Relaxed structures: C2/m Zn2V2O7(111) on P42/mnm TiO2(100)

1 cell of Zn2V2O7(111) on 3 of TiO2(100), with [1-10] along [01-1]; the film is strained by +2.6% and −4.0% in the plane and +0.7% along its normal. The learned potential PET-MAD placed the film on the substrate, for up to three pairs of terminations. DFT then relaxed up to 6 Å on each side of the interface, with the rest of the substrate held and the rest of the film rigid, and the same atoms of each slab alone.

The interface (90 O, 24 Ti, 12 V and 12 Zn atoms), relaxed in r2SCAN+rVV10:
138
Lattice="2.9574 4.5875 0 -5.9148 4.5875 0 0 0 50.4" pbc="T T F"
O -0.002 1.715 6.746
O -2.959 6.302 6.746
O -0.002 6.302 6.746
Ti -1.482 2.211 7.721
Ti -4.44 6.798 7.721
Ti -1.482 6.798 7.721
O -2.955 3.413 8.503
O 0.003 3.413 8.503
O -2.955 8 8.503
O -4.435 5.592 9.09
O -1.478 5.592 9.09
O 1.48 5.592 9.09
Ti -2.967 4.555 9.963
Ti -0.01 4.555 9.963
Ti -2.967 9.142 9.963
O -4.437 3.74 10.858
O -1.479 3.74 10.858
O 1.478 3.74 10.858
O 0 1.45 11.372
O -2.957 6.037 11.372
O 0.001 6.037 11.372
Ti -1.479 2.294 12.277
Ti 1.479 2.294 12.277
Ti -1.479 6.881 12.277
O -2.957 3.192 13.175
O 0 3.192 13.175
O -2.957 7.779 13.175
O -4.436 5.485 13.672
O -1.479 5.485 13.672
O 1.479 5.485 13.672
Ti 0 0 14.57
Ti -2.957 4.587 14.57
Ti 0 4.588 14.57
O -4.436 3.689 15.468
O -1.479 3.689 15.468
O 1.479 3.689 15.468
O 0 1.396 15.966
O -2.957 5.983 15.966
O 0 5.983 15.966
Ti -1.479 2.294 16.864
Ti 1.479 2.294 16.864
Ti -1.479 6.881 16.864
O -2.957 3.192 17.762
O 0 3.192 17.762
O -2.957 7.779 17.762
O -4.436 5.485 18.26
O -1.479 5.485 18.26
O 1.479 5.485 18.26
Ti 0 0 19.158
Ti -2.957 4.587 19.158
Ti 0 4.588 19.158
O -4.432 3.713 20.041
O -1.479 3.712 20.056
O 1.478 3.709 20.058
O 0.003 1.411 20.576
O -2.964 6.011 20.574
O 0.008 6.008 20.558
Ti -1.496 2.248 21.435
Ti -4.408 6.871 21.452
Ti -1.488 6.902 21.501
O -2.963 3.262 22.341
O -0.016 3.26 22.306
O -2.927 7.867 22.331
O -4.452 5.603 22.896
O -1.449 5.596 22.862
O 1.459 5.626 22.928
Ti -2.968 4.548 23.737
Ti 0.008 4.496 23.655
Ti -5.899 4.603 23.79
O 1.507 3.656 24.459
O -1.483 3.88 24.642
O -4.438 3.913 24.809
O -2.855 5.956 25.2
O -0.197 1.404 25.362
O 0.158 5.447 25.756
Zn 1.491 2.336 25.891
V -1.61 5.377 26.267
V 1.717 5.423 26.661
Zn -4.298 3.916 26.979
O 2.183 3.853 27.018
O -2.195 4.078 27.177
O -1.576 6.625 27.349
O -4.755 5.777 27.537
O -1.501 1.595 28.157
V 1.045 1.874 29.145
O -3.863 3.708 29.13
Zn -1.72 3.654 29.078
O 0.356 3.423 29.158
O -3.274 6.788 29.667
O -1.007 5.381 29.866
V -1.543 7.003 30.004
Zn 1.078 5.162 30.068
O 0.246 0.919 30.303
O -2.303 2.541 30.693
O -1.72 7.521 31.643
O 1.55 4.563 31.98
Zn -5.135 4.879 32.2
V -2.444 3.191 32.318
O -2.933 4.795 32.401
O -0.771 3.394 32.766
O -4.537 6.572 33.146
V 0.899 3.59 33.224
Zn -2.328 6.487 33.346
O -0.129 6.802 33.56
O -2.785 8.427 33.901
O 0.755 4.232 34.851
O -1.89 5.861 35.188
Zn 0.298 6.177 35.408
V -2.926 9.076 35.526
O -0.458 1.506 35.608
O -4.211 4.693 35.974
O -2.062 3.283 36.353
V -2.541 4.889 36.432
Zn 0.147 3.197 36.554
O -3.568 8.101 36.768
O -0.31 5.138 37.109
O -2.684 5.53 38.059
O 0.585 2.572 38.396
V -0.481 5.653 38.738
Zn -3.076 7.481 38.686
O -0.928 7.276 38.904
O 1.259 5.661 39.062
V -0.124 1.547 39.552
O -1.184 4.363 39.611
O -5.271 4.622 39.627
Zn -3.24 4.47 39.824
O -3.438 6.572 40.571
O -0.335 2.201 41.138
O -0.286 5.994 41.39
Zn -0.564 4.097 41.507
O -2.656 4.008 41.763
V -3.624 7.037 42.223
O 1.496 3.996 42.293
V -3.242 2.594 42.546
Zn -0.59 1.076 42.793
O -2.044 7.265 43.01
O -4.593 5.956 43.065
O -2.052 2.104 43.636

The strained slab of C2/m Zn2V2O7(111) alone (42 O, 12 V and 12 Zn atoms), relaxed in r2SCAN+rVV10:
66
Lattice="2.9574 4.5875 0 -5.9148 4.5875 0 0 0 32" pbc="T T F"
O -2.917 6.058 6.748
O -0.393 2.179 7.29
O 0.009 5.472 7.368
Zn 1.509 2.473 7.566
V -1.747 5.546 7.845
V -1.363 1.102 8.143
O 2.374 4.134 8.096
O -2.334 4.127 8.616
Zn -4.43 4.026 8.896
O -1.747 6.722 9.024
O -4.648 5.923 9.224
O -1.551 1.581 9.786
Zn -1.743 3.654 10.559
O 0.313 3.528 10.702
V 1.045 2.001 10.805
O -3.796 3.765 10.794
O -3.297 7.021 11.338
O -1.094 5.418 11.473
V -1.549 7.038 11.633
Zn 1.072 5.22 11.684
O 0.275 1.007 11.945
O -2.281 2.551 12.321
O -1.698 7.53 13.271
O 1.571 4.573 13.608
Zn -5.113 4.889 13.828
V -2.422 3.2 13.946
O -2.911 4.804 14.028
O -0.75 3.404 14.394
O -4.515 6.581 14.773
V 0.921 3.6 14.852
Zn -2.307 6.496 14.974
O -0.107 6.812 15.188
O -2.763 8.437 15.529
O 0.777 4.242 16.479
O -1.868 5.871 16.816
Zn 0.32 6.187 17.036
O -0.436 1.515 17.236
V -2.905 9.086 17.154
O -4.189 4.703 17.602
O -2.04 3.292 17.981
V -2.519 4.899 18.06
Zn 0.169 3.207 18.182
O -3.547 8.111 18.396
O -0.288 5.148 18.737
O -2.663 5.54 19.686
O 0.607 2.582 20.024
Zn -3.055 7.491 20.314
V -0.459 5.663 20.366
O -0.907 7.286 20.532
O 1.281 5.671 20.689
V -0.102 1.557 21.179
O -1.162 4.373 21.239
O -5.249 4.632 21.255
Zn -3.219 4.48 21.451
O -3.416 6.582 22.199
O -0.314 2.211 22.765
O -0.264 6.004 23.018
Zn -0.542 4.107 23.134
O -2.634 4.018 23.39
O 1.517 4.006 23.921
V -3.603 7.046 23.851
V -3.22 2.604 24.174
Zn -0.569 1.086 24.42
O -2.022 7.275 24.638
O -4.571 5.966 24.693
O -2.031 2.114 25.263

The interface (90 O, 24 Ti, 12 V and 12 Zn atoms), relaxed in r2SCAN+rVV10:
138
Lattice="2.9574 4.5875 0 -5.9148 4.5875 0 0 0 51.84" pbc="T T F"
O -0.002 1.715 6.741
O -2.959 6.302 6.741
O -0.002 6.302 6.741
Ti -1.482 2.211 7.716
Ti -4.44 6.798 7.716
Ti -1.482 6.798 7.716
O -2.955 3.413 8.498
O 0.003 3.413 8.498
O -2.955 8 8.498
O -4.435 5.592 9.085
O -1.478 5.592 9.085
O 1.48 5.592 9.085
Ti -2.967 4.555 9.958
Ti -0.01 4.555 9.958
Ti -2.967 9.142 9.958
O -4.437 3.74 10.853
O -1.479 3.74 10.853
O 1.478 3.74 10.853
O 0 1.45 11.367
O -2.957 6.037 11.367
O 0.001 6.037 11.367
Ti -1.479 2.294 12.271
Ti 1.479 2.294 12.271
Ti -1.479 6.881 12.271
O -2.957 3.192 13.17
O 0 3.192 13.17
O -2.957 7.779 13.17
O -4.436 5.485 13.667
O -1.479 5.485 13.667
O 1.479 5.485 13.667
Ti 0 0 14.565
Ti -2.957 4.587 14.565
Ti 0 4.588 14.565
O -4.436 3.689 15.463
O -1.479 3.689 15.463
O 1.479 3.689 15.463
O 0 1.396 15.961
O -2.957 5.983 15.961
O 0 5.983 15.961
Ti -1.479 2.294 16.859
Ti 1.479 2.294 16.859
Ti -1.479 6.881 16.859
O -2.957 3.192 17.757
O 0 3.192 17.757
O -2.957 7.779 17.757
O -4.436 5.485 18.255
O -1.479 5.485 18.255
O 1.479 5.485 18.255
Ti 0 0 19.153
Ti -2.957 4.587 19.153
Ti 0 4.588 19.153
O -1.472 3.728 20.049
O 1.48 3.708 20.045
O -4.444 3.729 20.058
O -0.026 1.425 20.553
O -2.94 6.006 20.567
O 0.006 6.026 20.58
Ti -4.445 6.786 21.378
Ti -1.525 2.318 21.512
Ti -1.437 6.903 21.494
O -2.971 3.313 22.323
O 0.036 3.283 22.301
O -2.987 7.823 22.358
O -4.498 5.619 22.877
O -1.426 5.667 22.917
O 1.497 5.651 22.911
Ti -0.039 4.498 23.635
Ti -2.95 9.077 23.654
Ti -2.974 4.642 23.879
O -1.474 3.805 24.515
O -4.486 3.965 24.697
O 1.449 4.059 24.809
O -2.846 6.041 25.272
O -0.196 6.377 26.544
Zn 1.341 3.619 26.722
V -1.96 6.315 26.682
O -0.649 3.293 26.789
O -2.421 7.825 27.251
O -0.847 0.678 27.503
V -1.647 2.178 27.472
O -2.566 5.18 27.827
Zn -4.708 4.959 27.905
O 1.102 2.318 28.35
O -1.917 2.647 29.109
O -4.203 4.457 29.726
Zn -2.011 4.637 29.732
V 0.787 2.936 29.925
O 0.112 4.488 29.868
O -3.549 7.825 30.532
O -1.371 6.321 30.709
Zn 0.794 6.206 30.876
V -1.835 7.946 30.866
O -0.007 1.927 31.055
O -2.617 3.622 31.502
O -4.992 4.014 32.452
O 1.235 5.644 32.789
Zn 0.466 1.372 33.009
V -2.758 4.271 33.127
O -3.247 5.876 33.21
O -1.086 4.475 33.575
O 1.064 3.065 33.955
V 0.585 4.671 34.033
Zn -2.643 7.567 34.155
O -3.4 3.296 34.369
O -0.142 0.333 34.71
O 0.441 5.313 35.66
O -2.204 6.942 35.997
Zn -2.974 2.671 36.217
V -0.283 0.983 36.335
O -0.772 2.587 36.418
O -4.525 5.774 36.783
O -2.376 4.364 37.163
V -2.855 5.97 37.241
Zn -0.167 4.279 37.363
O 2.032 4.594 37.577
O -0.624 6.219 37.918
O -2.999 6.611 38.868
O 0.271 3.653 39.205
Zn 2.293 3.965 39.496
V -0.903 7.007 39.465
O -4.49 4.022 39.672
O -2.216 2.902 39.773
V -0.594 2.75 40.389
O -0.379 1.105 40.471
Zn -3.539 5.492 40.609
O -1.301 5.937 40.697
O -4.106 7.318 41.222
O -0.81 3.369 41.981
O -3.027 4.926 42.483
Zn -0.979 5.292 42.54
V 1.756 3.131 42.923
O 1.126 4.692 43.06
Zn -1.097 1.873 43.303
O -0.083 6.822 43.412
O -2.549 7.932 43.551
V -3.764 3.818 43.652
O 0.765 2.039 43.76
O -3.33 4.305 45.093

The strained slab of C2/m Zn2V2O7(111) alone (42 O, 12 V and 12 Zn atoms), relaxed in r2SCAN+rVV10:
66
Lattice="2.9574 4.5875 0 -5.9148 4.5875 0 0 0 33.6" pbc="T T F"
O -2.295 5.951 6.905
O -0.47 3.656 8.222
V -1.85 6.43 8.343
O -0.108 6.921 8.461
O -2.578 8.012 8.589
Zn 1.395 3.802 8.676
O -0.831 0.982 8.91
V -1.445 2.549 9.063
Zn -4.649 4.966 9.45
O -2.594 5.328 9.51
O 1.079 2.305 9.994
O -1.506 2.945 10.765
O -4.332 4.331 11.301
Zn -2.11 4.761 11.392
O 0.69 4.589 11.493
V 0.862 2.939 11.585
O -3.425 7.349 12.198
O -1.145 6.23 12.322
Zn -2.011 1.706 12.503
V -1.786 7.83 12.52
O -0.004 2.077 12.796
O -2.616 3.629 13.119
O -4.991 4.021 14.069
O 1.236 5.65 14.406
Zn 0.466 1.379 14.626
V -2.758 4.278 14.744
O -3.247 5.882 14.826
O -1.085 4.482 15.192
O 1.064 3.071 15.571
V 0.585 4.678 15.65
Zn -2.642 7.574 15.772
O -3.4 3.303 15.986
O -0.141 0.34 16.327
O 0.441 5.319 17.277
O -2.204 6.949 17.614
Zn -2.973 2.677 17.834
V -0.283 0.989 17.952
O -0.772 2.593 18.034
O -4.525 5.78 18.4
O -2.375 4.37 18.779
V -2.855 5.976 18.858
Zn -0.167 4.285 18.98
O 2.033 4.601 19.194
O -0.624 6.226 19.535
O -2.998 6.618 20.485
O 0.271 3.66 20.822
Zn 2.294 3.972 21.113
V -0.902 7.014 21.082
O -4.49 4.028 21.288
O -2.216 2.909 21.389
V -0.594 2.756 22.006
O -0.379 1.112 22.088
Zn -3.538 5.498 22.226
O -1.3 5.943 22.313
O -4.105 7.325 22.839
O -0.81 3.375 23.597
O -3.027 4.932 24.099
Zn -0.979 5.299 24.157
V 1.756 3.137 24.54
O 1.127 4.698 24.677
Zn -1.096 1.879 24.92
O -0.082 6.828 25.029
O -2.549 7.939 25.168
V -3.763 3.825 25.268
O 0.765 2.045 25.376
O -3.33 4.312 26.709
